Relaxed surfaces of Sc5Si2Ni4Co4 (I41/a)

Miller indices refer to the conventional cell with roughly a = 10.9 Å, c = 6.9 Å. A slab's termination, or an adsorbate's site, needn't be the most stable one. Unless it was free, the lattice is the bulk crystal's, which may come from another functional.

A (100) slab (16 Co, 16 Ni, 20 Sc and 8 Si atoms), relaxed in RPBE with the first 40 atoms held:
60
Lattice="6.9533 0 0 0 11.0384 0 0 0 25.4076" pbc="T T F"
Sc 4.932 0.858 6.321
Sc 0.283 6.377 6.321
Ni 5.815 3.762 6.447
Ni 6.353 9.281 6.447
Ni 0.714 2.053 6.938
Ni 4.501 7.572 6.938
Sc 3.185 3.462 7.108
Sc 2.03 8.981 7.108
Co 2.583 0.644 7.414
Co 2.632 6.163 7.414
Co 0.811 4.375 7.974
Co 4.404 9.894 7.974
Sc 5.189 5.478 8.416
Sc 0.026 10.997 8.416
Si 6.022 2.713 8.468
Si 6.146 8.232 8.468
Co 4.362 1.108 8.919
Co 0.853 6.627 8.919
Sc 1.826 2.229 9.542
Co 2.604 5.038 9.54
Sc 3.389 7.748 9.542
Co 2.611 10.557 9.54
Ni 4.429 3.372 10.059
Ni 0.786 8.891 10.059
Ni 6.167 1.63 10.576
Ni 6.001 7.149 10.576
Sc 0.088 4.406 10.658
Sc 5.127 9.925 10.658
Si 0.869 0 11.188
Si 4.346 5.519 11.188
Sc 3.565 1.113 11.719
Sc 1.65 6.632 11.719
Ni 2.69 3.889 11.801
Ni 2.525 9.408 11.801
Ni 0.952 2.147 12.318
Ni 4.263 7.666 12.318
Co 6.081 0.481 12.837
Sc 5.303 3.29 12.835
Co 6.087 6 12.837
Sc 6.865 8.81 12.835
Co 0.873 4.392 13.496
Co 4.342 9.911 13.496
Sc 1.705 0.045 13.913
Si 2.54 2.799 13.933
Sc 3.51 5.565 13.913
Si 2.675 8.318 13.933
Co 4.273 1.159 14.364
Co 0.942 6.678 14.364
Co 6.042 5.01 15.032
Co 6.127 10.529 15.032
Sc 6.6 2.143 15.285
Sc 5.568 7.662 15.285
Ni 4.101 3.429 15.517
Ni 1.114 8.948 15.517
Ni 2.315 1.664 15.982
Ni 2.9 7.183 15.982
Sc 1.504 4.76 16.108
Sc 3.711 10.279 16.108
Si 4.358 5.464 16.527
Si 0.857 10.983 16.527

A (100) slab with N added as an adsorbate (16 Co, 1 N, 16 Ni, 20 Sc and 8 Si atoms), relaxed in RPBE with the first 38 atoms held:
61
Lattice="6.9533 0 0 0 11.0384 0 0 0 25.4076" pbc="T T F"
Si 4.357 5.463 6.383
Si 0.858 10.982 6.383
Sc 1.502 4.762 6.806
Sc 3.713 10.281 6.806
Ni 2.312 1.667 6.93
Ni 2.903 7.186 6.93
Ni 4.099 3.431 7.397
Ni 1.116 8.95 7.397
Sc 6.601 2.143 7.625
Sc 5.567 7.662 7.625
Co 6.043 5.01 7.879
Co 6.125 10.529 7.879
Co 4.274 1.161 8.544
Co 0.941 6.68 8.544
Sc 1.706 0.048 8.997
Si 2.532 2.806 8.976
Sc 3.509 5.567 8.997
Si 2.683 8.325 8.976
Co 0.866 4.408 9.441
Co 4.349 9.927 9.441
Co 6.081 0.481 10.071
Sc 5.303 3.29 10.073
Co 6.087 6 10.071
Sc 6.865 8.81 10.073
Ni 0.952 2.147 10.59
Ni 4.263 7.666 10.59
Ni 2.69 3.889 11.107
Ni 2.525 9.408 11.107
Sc 3.565 1.113 11.188
Sc 1.65 6.632 11.188
Si 0.869 0 11.719
Si 4.346 5.519 11.719
Sc 0.088 4.406 12.25
Sc 5.127 9.925 12.25
Ni 6.167 1.63 12.332
Ni 6.001 7.149 12.332
Ni 4.429 3.372 12.848
Ni 0.786 8.891 12.848
Co 2.579 10.535 13.341
Co 2.576 5.098 13.364
Sc 3.352 7.807 13.388
Sc 1.983 2.345 13.582
Co 4.395 1.032 13.917
Co 0.789 6.653 13.964
Si 6.106 2.716 14.44
Si 6.101 8.247 14.434
Sc 0.002 0.002 14.535
Sc 5.085 5.43 14.498
Co 4.372 9.873 14.928
Co 0.798 4.486 14.954
Co 2.539 0.449 15.491
Co 2.531 6.265 15.486
Sc 1.927 8.935 15.82
Ni 4.459 7.535 15.987
Ni 0.84 2.172 16.06
Ni 5.841 3.848 16.445
Sc 4.736 1.315 16.526
Sc 2.999 3.959 16.494
Ni 6.262 9.23 16.481
N 2.671 1.915 16.562
Sc 0.123 6.421 16.608

A (100) slab with N added as an adsorbate (16 Co, 1 N, 16 Ni, 20 Sc and 8 Si atoms), relaxed in RPBE with the first 38 atoms held:
61
Lattice="6.9533 0 0 0 11.0384 0 0 0 25.4076" pbc="T T F"
Si 4.357 5.463 6.383
Si 0.858 10.982 6.383
Sc 1.502 4.762 6.806
Sc 3.713 10.281 6.806
Ni 2.312 1.667 6.93
Ni 2.903 7.186 6.93
Ni 4.099 3.431 7.397
Ni 1.116 8.95 7.397
Sc 6.601 2.143 7.625
Sc 5.567 7.662 7.625
Co 6.043 5.01 7.879
Co 6.125 10.529 7.879
Co 4.274 1.161 8.544
Co 0.941 6.68 8.544
Sc 1.706 0.048 8.997
Si 2.532 2.806 8.976
Sc 3.509 5.567 8.997
Si 2.683 8.325 8.976
Co 0.866 4.408 9.441
Co 4.349 9.927 9.441
Co 6.081 0.481 10.071
Sc 5.303 3.29 10.073
Co 6.087 6 10.071
Sc 6.865 8.81 10.073
Ni 0.952 2.147 10.59
Ni 4.263 7.666 10.59
Ni 2.69 3.889 11.107
Ni 2.525 9.408 11.107
Sc 3.565 1.113 11.188
Sc 1.65 6.632 11.188
Si 0.869 0 11.719
Si 4.346 5.519 11.719
Sc 0.088 4.406 12.25
Sc 5.127 9.925 12.25
Ni 6.167 1.63 12.332
Ni 6.001 7.149 12.332
Ni 4.429 3.372 12.848
Ni 0.786 8.891 12.848
Co 2.593 5.059 13.369
Sc 3.357 7.785 13.395
Co 2.613 10.552 13.359
Sc 1.936 2.309 13.504
Co 4.38 1.081 13.993
Co 0.815 6.639 13.979
Si 6.058 2.727 14.42
Si 6.117 8.229 14.434
Sc 5.113 5.428 14.521
Sc 6.937 11.015 14.502
Co 0.776 4.424 14.919
Co 4.366 9.881 14.934
Co 2.538 0.56 15.449
Co 2.568 6.214 15.49
Sc 1.963 8.967 15.819
Ni 0.769 2.057 15.928
Ni 4.468 7.555 15.969
Sc 3.002 3.622 16.34
Ni 5.882 3.777 16.484
Ni 6.302 9.234 16.466
Sc 0.217 6.34 16.602
Sc 4.925 1.06 16.727
N 4.531 2.887 17.362

A (100) slab with N added as an adsorbate (16 Co, 1 N, 16 Ni, 20 Sc and 8 Si atoms), relaxed in RPBE with the first 38 atoms held:
61
Lattice="6.9533 0 0 0 11.0384 0 0 0 25.4076" pbc="T T F"
Si 4.357 5.463 6.383
Si 0.858 10.982 6.383
Sc 1.502 4.762 6.806
Sc 3.713 10.281 6.806
Ni 2.312 1.667 6.93
Ni 2.903 7.186 6.93
Ni 4.099 3.431 7.397
Ni 1.116 8.95 7.397
Sc 6.601 2.143 7.625
Sc 5.567 7.662 7.625
Co 6.043 5.01 7.879
Co 6.125 10.529 7.879
Co 4.274 1.161 8.544
Co 0.941 6.68 8.544
Sc 1.706 0.048 8.997
Si 2.532 2.806 8.976
Sc 3.509 5.567 8.997
Si 2.683 8.325 8.976
Co 0.866 4.408 9.441
Co 4.349 9.927 9.441
Co 6.081 0.481 10.071
Sc 5.303 3.29 10.073
Co 6.087 6 10.071
Sc 6.865 8.81 10.073
Ni 0.952 2.147 10.59
Ni 4.263 7.666 10.59
Ni 2.69 3.889 11.107
Ni 2.525 9.408 11.107
Sc 3.565 1.113 11.188
Sc 1.65 6.632 11.188
Si 0.869 0 11.719
Si 4.346 5.519 11.719
Sc 0.088 4.406 12.25
Sc 5.127 9.925 12.25
Ni 6.167 1.63 12.332
Ni 6.001 7.149 12.332
Ni 4.429 3.372 12.848
Ni 0.786 8.891 12.848
Sc 1.88 2.277 13.445
Co 2.569 5.058 13.362
Sc 3.332 7.791 13.408
Co 2.612 10.551 13.38
Co 4.374 1.105 14.015
Co 0.851 6.67 14.043
Sc 5.199 5.477 14.377
Si 6.116 8.246 14.444
Si 6.032 2.724 14.464
Sc 0.047 11.005 14.507
Co 0.813 4.386 14.929
Co 4.379 9.853 14.962
Co 2.55 0.635 15.509
Co 2.685 6.064 15.581
Sc 3.18 3.596 15.945
Sc 2.042 8.943 15.853
Ni 0.69 2.103 16.016
Ni 4.581 7.477 16.045
Ni 5.713 3.933 16.434
N 4.347 5.514 16.374
Ni 6.353 9.285 16.465
Sc 4.915 0.872 16.565
Sc 0.167 6.339 16.558

A (100) slab (16 Co, 16 Ni, 20 Sc and 8 Si atoms), relaxed in RPBE with the first 38 atoms held:
60
Lattice="6.9533 0 0 0 11.0384 0 0 0 25.4076" pbc="T T F"
Si 4.357 5.463 6.383
Si 0.858 10.982 6.383
Sc 1.502 4.762 6.806
Sc 3.713 10.281 6.806
Ni 2.312 1.667 6.93
Ni 2.903 7.186 6.93
Ni 4.099 3.431 7.397
Ni 1.116 8.95 7.397
Sc 6.601 2.143 7.625
Sc 5.567 7.662 7.625
Co 6.043 5.01 7.879
Co 6.125 10.529 7.879
Co 4.274 1.161 8.544
Co 0.941 6.68 8.544
Sc 1.706 0.048 8.997
Si 2.532 2.806 8.976
Sc 3.509 5.567 8.997
Si 2.683 8.325 8.976
Co 0.866 4.408 9.441
Co 4.349 9.927 9.441
Co 6.081 0.481 10.071
Sc 5.303 3.29 10.073
Co 6.087 6 10.071
Sc 6.865 8.81 10.073
Ni 0.952 2.147 10.59
Ni 4.263 7.666 10.59
Ni 2.69 3.889 11.107
Ni 2.525 9.408 11.107
Sc 3.565 1.113 11.188
Sc 1.65 6.632 11.188
Si 0.869 0 11.719
Si 4.346 5.519 11.719
Sc 0.088 4.406 12.25
Sc 5.127 9.925 12.25
Ni 6.167 1.63 12.332
Ni 6.001 7.149 12.332
Ni 4.429 3.372 12.848
Ni 0.786 8.891 12.848
Sc 1.859 2.268 13.405
Co 2.602 5.038 13.374
Sc 3.356 7.786 13.405
Co 2.612 10.557 13.375
Co 4.368 1.11 13.994
Co 0.847 6.63 13.992
Si 6.027 2.719 14.44
Si 6.141 8.239 14.439
Sc 5.181 5.485 14.488
Sc 0.036 11.003 14.489
Co 0.811 4.386 14.949
Co 4.405 9.903 14.948
Co 2.586 0.649 15.501
Co 2.629 6.169 15.502
Sc 3.187 3.487 15.839
Sc 2.035 9.009 15.846
Ni 0.715 2.056 15.98
Ni 4.503 7.575 15.978
Ni 5.813 3.762 16.464
Ni 6.357 9.281 16.464
Sc 4.948 0.875 16.588
Sc 0.267 6.398 16.588
